Relaxed surfaces of CaMg3C4O12 (R32)

Miller indices refer to the conventional cell with roughly a = 9.5 Å, c = 7.8 Å. A slab's termination, or an adsorbate's site, needn't be the most stable one. Unless it was free, the lattice is the bulk crystal's, which may come from another functional.

A (10-11) slab (8 C, 2 Ca, 6 Mg and 24 O atoms), relaxed in r2SCAN with the first 19 atoms held:
40
Lattice="6.0693 0 0 -1.3756 5.9114 0 0 0 25.3535" pbc="T T F"
O 2.665 2.324 10.664
O 5.121 0.483 10.754
Mg 4.694 2.425 11.18
C 1.659 2.089 11.428
O 0.653 2.888 11.428
O 4.683 4.508 11.428
C 3.673 5.309 11.428
Mg 0.645 4.969 11.676
O 2.633 4.993 12.102
O 1.659 1.057 12.192
O 4.267 2.263 13.162
O 0.283 4.874 13.74
C 4.339 1.301 14.001
O 5.379 0.564 14.106
Mg 1.298 0.964 14.254
Ca 3.318 4.179 14.254
O 1.237 2.991 14.402
C 0.283 3.837 14.507
O 3.329 1.066 14.768
O -0.402 4.043 7.509
O 3.207 0.76 8.146
O 0.641 2.217 8.309
C -0.362 3.058 8.283
Ca 4.667 5.837 8.62
Mg 2.626 2.637 8.705
O 2.572 4.655 8.652
C 1.695 5.597 8.814
O 4.715 2.828 9.106
O 0.728 5.457 9.661
O -0.689 3.669 15.315
O 1.313 0.606 16.375
O 2.435 4.629 16.473
Mg 3.355 0.688 16.754
C 0.293 0.293 17.132
O 5.351 1.125 17.171
O 3.327 2.723 17.209
C 2.3 3.536 17.169
Mg -0.701 3.227 17.261
O 1.233 3.246 17.756
O -1.105 5.139 17.793

A (01-12) slab (12 C, 3 Ca, 9 Mg and 36 O atoms), relaxed in r2SCAN:
60
Lattice="6.0693 0 0 0 9.5063 0 0 0 26.2023" pbc="T T F"
O 2.78 6.561 7.768
O 0.586 6.648 8.041
C 1.732 7.294 7.958
O 1.793 8.543 8.103
Mg 4.692 6.936 8.295
O 5.424 3.722 8.985
O 5.519 0.609 9.231
Ca 1.344 4.832 9.52
C 4.472 0.046 9.621
Mg 1.407 0.283 9.627
C 4.485 4.315 9.562
O 4.562 5.615 9.732
O 4.407 8.246 9.684
O 3.416 0.707 9.98
O 3.416 3.736 10.007
O 2.047 6.665 10.822
O 1.366 1.972 10.886
C 1.032 7.331 11.241
O 0.998 8.607 11.166
Mg 4.047 6.923 11.261
Mg 3.402 2.213 11.414
C 0.377 2.611 11.42
O 0.477 3.88 11.564
O 0.027 6.711 11.734
O 5.411 1.97 11.81
O 3.979 8.513 12.502
O 4.045 5.385 12.64
Ca 0 0.056 13.101
O 3.035 0.917 13.101
O 3.035 3.459 13.101
C 3.035 4.74 13.101
Mg 0 5.125 13.101
C 3.035 9.135 13.101
O 2.024 5.385 13.562
O 2.091 8.513 13.7
O 0.658 1.97 14.392
O 6.042 6.711 14.468
O 5.592 3.88 14.639
Mg 2.668 2.213 14.788
C 5.692 2.611 14.782
Mg 2.022 6.923 14.941
C 5.037 7.331 14.961
O 5.071 8.607 15.036
O 4.703 1.972 15.316
O 4.023 6.665 15.381
O 2.653 0.707 16.222
O 2.653 3.736 16.195
O 1.507 5.615 16.47
O 1.662 8.246 16.518
C 1.597 0.046 16.581
Mg 4.662 0.283 16.575
C 1.585 4.315 16.64
Ca 4.725 4.832 16.682
O 0.551 0.609 16.971
O 0.646 3.722 17.217
Mg 1.377 6.936 17.907
O 4.276 8.543 18.099
O 5.483 6.648 18.161
C 4.338 7.294 18.245
O 3.289 6.561 18.434

A (11-23) slab (20 C, 5 Ca, 15 Mg and 60 O atoms), relaxed in r2SCAN with the first 35 atoms held:
100
Lattice="6.0693 0 0 1.3756 14.6862 0 0 0 25.9909" pbc="T T F"
Mg 5.425 12.634 11.136
C 4.41 5.043 11.234
C 2.396 13.043 11.234
Ca 1.376 5.456 11.336
O 2.324 14.304 11.439
O 4.41 6.295 11.543
O 1.387 12.303 11.543
O 3.457 4.303 11.656
O 1.364 2.385 12.06
O 4.41 8.824 12.166
O 5.416 10.808 12.166
C 4.41 10.071 12.473
Mg 3.396 2.489 12.573
Mg 1.376 10.476 12.573
C 0.355 2.897 12.677
O 5.364 13.814 12.791
O 5.384 2.176 12.864
O 2.061 7.036 13.008
O 0.427 4.108 13.081
O 3.404 10.581 13.088
Mg 4.049 7.178 13.411
C 1.021 7.587 13.509
C 4.41 14.273 13.509
Ca 0 0 13.611
O 0.949 8.847 13.714
O 3.035 0.839 13.818
O 6.08 6.847 13.818
O 3.457 13.533 13.931
O 1.364 11.615 14.335
O 3.035 3.368 14.441
O 4.041 5.352 14.441
C 3.035 4.615 14.748
Mg 6.069 5.02 14.848
Mg 3.396 11.719 14.848
C 6.424 12.127 14.952
O 5.711 4.931 7.641
O 0.817 6.825 7.702
O 4.119 12.99 7.695
C 5.807 6.171 7.884
O 1.919 13.014 7.942
C 3.065 13.661 8.046
Mg 2.702 6.554 8.258
O 6.824 9.992 8.274
Mg 6.036 13.273 8.254
O 4.736 6.817 8.356
O 1.747 0.135 8.509
O 3.464 3.16 8.499
Mg 5.405 3.447 8.915
C 2.406 3.668 8.934
C 5.858 10.439 8.931
Ca 2.738 10.978 9.023
O 1.346 2.959 9.156
O 2.321 4.936 9.226
O 4.792 9.763 9.215
O 5.895 11.677 9.369
O 2.754 7.876 9.744
O 5.398 1.57 9.825
O 5.794 14.274 9.914
C 4.403 0.854 10.185
Mg 1.394 1.196 10.188
Mg 4.796 7.957 10.201
C 1.744 8.385 10.383
O 5.379 4.586 10.538
O 6.779 7.66 10.568
O 3.426 12.498 10.697
O 3.406 1.348 10.807
O 1.838 9.582 10.803
O 3.974 8.351 15.11
O 5.4 11.398 15.2
O 0.559 1.532 15.304
O 6.471 13.356 15.303
O 2.029 5.115 15.364
Mg 2.554 1.709 15.756
C 5.634 2.134 15.837
C 3.023 8.794 15.822
O 5.56 3.401 15.891
O 2.935 10.069 16.044
Ca 6.107 9.299 16.082
O 4.643 1.46 16.338
O 2.117 8.053 16.346
O 6.142 6.037 16.705
O 2.988 12.645 16.654
O 4.034 14.599 16.748
C 2.967 13.909 16.995
Mg 2.085 6.181 17.067
Mg 6.053 14.182 17.069
C 5.154 6.689 17.263
O 4.058 6.025 17.434
O 2.322 2.742 17.473
O 1.951 14.415 17.519
O 5.28 7.876 17.626
Mg 2.733 11.074 17.756
Ca 4.381 3.796 17.9
O 6.831 10.784 17.883
C 1.552 3.553 18.152
O 4.635 10.742 18.221
C 5.711 11.436 18.159
O 5.722 12.688 18.312
O 2.097 4.697 18.442
O 0.397 3.242 18.53

A (31-42) slab (24 C, 6 Ca, 18 Mg and 72 O atoms), relaxed in r2SCAN with the first 59 atoms held:
120
Lattice="6.0693 0 0 0.567 16.9704 0 0 0 29.1852" pbc="T T F"
O 5.384 0.051 11.832
O 5.642 3.404 11.771
Mg 1.943 14.293 11.818
O 3.971 14.812 11.897
O 2.37 12.319 12.063
Ca 4.694 5.574 12.163
C 4.977 14.059 12.163
C 1.659 5.336 12.515
O 2.613 4.503 12.698
C 5.714 2.776 12.883
C 2.297 11.521 13.059
O 0.685 2.116 13.228
Mg 2.673 2.542 13.234
O 4.977 13.339 13.227
O 1.29 8.452 13.334
O 3.307 10.766 13.326
O 3.035 0.484 13.416
O 0.705 5.476 13.356
Mg 5.338 11.283 13.407
O 4.705 2.81 13.684
O 1.516 14.8 13.74
Mg 3.318 8.719 13.786
O 1.257 11.448 13.8
O 5.347 9.238 13.866
O 3.745 6.746 14.031
Ca 0 0 14.132
C 0.283 8.485 14.132
C 3.602 16.732 14.484
O 4.555 15.9 14.667
C 1.588 14.172 14.852
C 3.673 5.947 15.028
O 0.283 7.766 15.196
O 2.628 13.512 15.196
Mg 4.616 13.939 15.203
O 2.665 2.878 15.302
O 4.683 5.192 15.295
O 2.648 16.872 15.325
Mg 0.645 5.709 15.375
O 4.977 11.881 15.385
O 2.891 9.226 15.709
O 0.578 14.206 15.653
Mg 4.694 3.145 15.755
O 0.653 3.665 15.835
O 2.633 5.874 15.769
O 5.121 1.172 16
C 1.659 2.911 16.101
Ca 1.943 11.397 16.101
C 4.977 11.158 16.453
O 5.931 10.326 16.636
C 2.963 8.598 16.821
C 5.049 0.374 16.997
O 1.659 2.192 17.165
O 4.003 7.938 17.165
Mg 5.992 8.365 17.171
Mg 2.02 0.135 17.344
O 4.024 11.298 17.293
O 4.608 14.274 17.271
O 0.556 16.588 17.264
O 0.283 6.307 17.354
O 5.085 0.27 7.711
O 2.973 14.339 7.739
Ca 1.831 16.268 8.367
C 5.148 16.439 8.527
O 5.805 15.328 8.765
C 2.982 13.791 8.862
O 3.931 12.98 9.249
O 4.055 16.669 9.212
Mg 5.903 13.536 9.478
O 1.844 3.109 9.646
O 4.071 3.062 9.564
O 0.568 11.671 9.558
O 2.002 14.038 9.705
O 4.26 8.991 9.767
O 0.38 0.772 10.02
Mg 5.989 2.681 9.954
C 2.966 2.722 10.112
Ca 3.244 11.005 10.274
C 6.412 10.874 10.528
O 1.18 9.906 10.71
C 4.318 8.32 10.82
C 0.342 0.061 11.078
O 5.337 7.556 11.114
O 2.994 1.959 11.196
O 5.418 11.055 11.33
Mg 3.95 16.912 11.316
Mg 1.244 8.036 11.39
O 6.004 14.038 11.395
O 1.934 16.31 11.367
O 1.687 6.076 11.47
O 3.332 8.344 11.684
O 1.952 8.639 17.613
Mg 0.591 14.527 17.618
O 3.992 0.272 17.682
O 4.233 3.666 17.734
O 2.598 15.105 17.877
O 1.066 12.604 18.021
Ca 3.386 5.854 18.131
C 3.607 14.301 18.115
C 0.322 5.676 18.471
O 1.311 4.894 18.698
C 4.296 2.972 18.854
Mg 1.283 2.985 18.971
C 0.935 11.829 19.061
O 3.596 13.565 19.13
O 6.036 8.854 19.227
O 5.439 2.592 19.289
O 5.453 5.839 19.319
Mg 4.005 11.609 19.252
O 1.962 11.083 19.373
O 3.209 2.744 19.492
Mg 2.031 9.027 19.595
O 5.943 11.775 19.722
O 4.018 9.638 19.817
O 2.51 7.134 20.025
C 5.076 8.94 20.102
C 2.457 6.38 21.117
Mg 5.465 6.417 21.236
O 5.175 8.349 21.208
O 3.548 5.899 21.565
O 1.323 6.137 21.646
